Relaxed point defects in BeCrO4 (I-4)

Each is one defect in a periodic cell, named by the atoms that it adds and removes. Nearby atoms may have rearranged, and its site needn't be the most stable one. Unless it was free, the lattice is the bulk crystal's, which may come from another functional.

One O vacancy (Be15Cr15O59, net moment 2 μB), relaxed in r2SCAN+U:
89
Lattice="9.7551 4.8775 0 4.8775 -9.7551 0 -21.9489 7.3163 -11.2078" pbc="T T T"
Be -12.219 2.439 -11.203
Be -12.148 7.322 -11.185
Be -16.97 7.355 -11.203
O -16.556 3.716 -10.37
O -7.984 6.225 -10.437
O -11.569 -1.197 -10.267
O -11.656 3.655 -10.31
O -12.712 6.126 -10.283
O -17.593 6.183 -10.294
O -12.695 1.236 -10.243
O -7.894 1.239 -10.224
O -11.663 8.546 -10.211
Cr -17.107 4.899 -9.394
Cr -12.236 4.855 -9.36
Cr -12.142 0.007 -9.314
Cr -7.339 -0.001 -9.273
Cr -7.48 5.353 -9.094
O -13.52 4.302 -8.51
O -8.641 4.255 -8.479
O -8.621 9.208 -8.526
O -13.364 -0.562 -8.4
O -15.914 5.368 -8.379
O -5.986 5.436 -8.361
O -8.56 -0.545 -8.344
O -10.937 0.549 -8.347
O -6.127 0.541 -8.331
O -11.069 5.336 -8.335
Be -4.87 -0.056 -7.478
Be -9.768 4.726 -7.532
Be -4.847 4.848 -7.472
Be -4.928 9.662 -7.508
Be -9.787 -0.047 -7.387
O -0.531 -1.359 -6.618
O -5.396 -1.314 -6.613
O -0.577 3.54 -6.568
O -5.369 3.569 -6.602
O -9.257 5.965 -6.555
O -4.311 1.102 -6.512
O 0.483 1.075 -6.519
O -10.321 3.54 -6.542
O -9.282 1.076 -6.357
O -4.271 5.973 -6.427
Cr -4.872 -2.528 -5.648
Cr 0.048 -2.493 -5.594
Cr -0.015 2.34 -5.609
Cr -4.833 2.382 -5.627
Cr -9.745 2.412 -5.525
O -3.612 -1.988 -4.754
O -6.09 -3.01 -4.662
O 1.27 -1.847 -4.709
O 1.244 2.902 -4.731
O -8.453 3.018 -4.72
O -3.593 2.96 -4.732
O -1.162 -2.987 -4.605
O -1.211 1.845 -4.606
O -6.053 1.899 -4.647
O 3.708 -2.873 -4.461
Be -2.426 -2.445 -3.772
Be -7.265 2.489 -3.761
Be 2.462 2.462 -3.771
Be 2.387 -2.395 -3.683
Be -2.425 2.473 -3.743
O 1.774 -3.641 -2.851
O -1.976 -1.144 -2.895
O 2.957 3.715 -2.891
O 2.966 -6.055 -2.843
O 6.804 -3.56 -2.802
O 7.906 -1.165 -2.839
O 1.938 1.284 -2.755
O 6.813 1.282 -2.76
O -3.021 1.318 -2.747
O 2.781 -1.228 -2.606
Cr 2.431 -4.814 -1.915
Cr 7.303 -4.838 -1.912
Cr -2.496 0.034 -1.897
Cr 7.388 0.04 -1.865
Cr 2.463 0.118 -1.75
O 3.693 -4.185 -1.098
O 6.052 -5.378 -1.02
O 3.816 0.618 -0.994
O 6.051 4.335 -0.972
O 1.292 -5.36 -0.875
O 8.524 -4.364 -0.929
O 6.19 -0.524 -0.904
O -1.226 0.508 -0.941
O 8.637 0.575 -0.949
O 1.301 -0.216 -0.61
Be 9.594 4.599 -0.166
Be 4.819 -4.823 -0.096
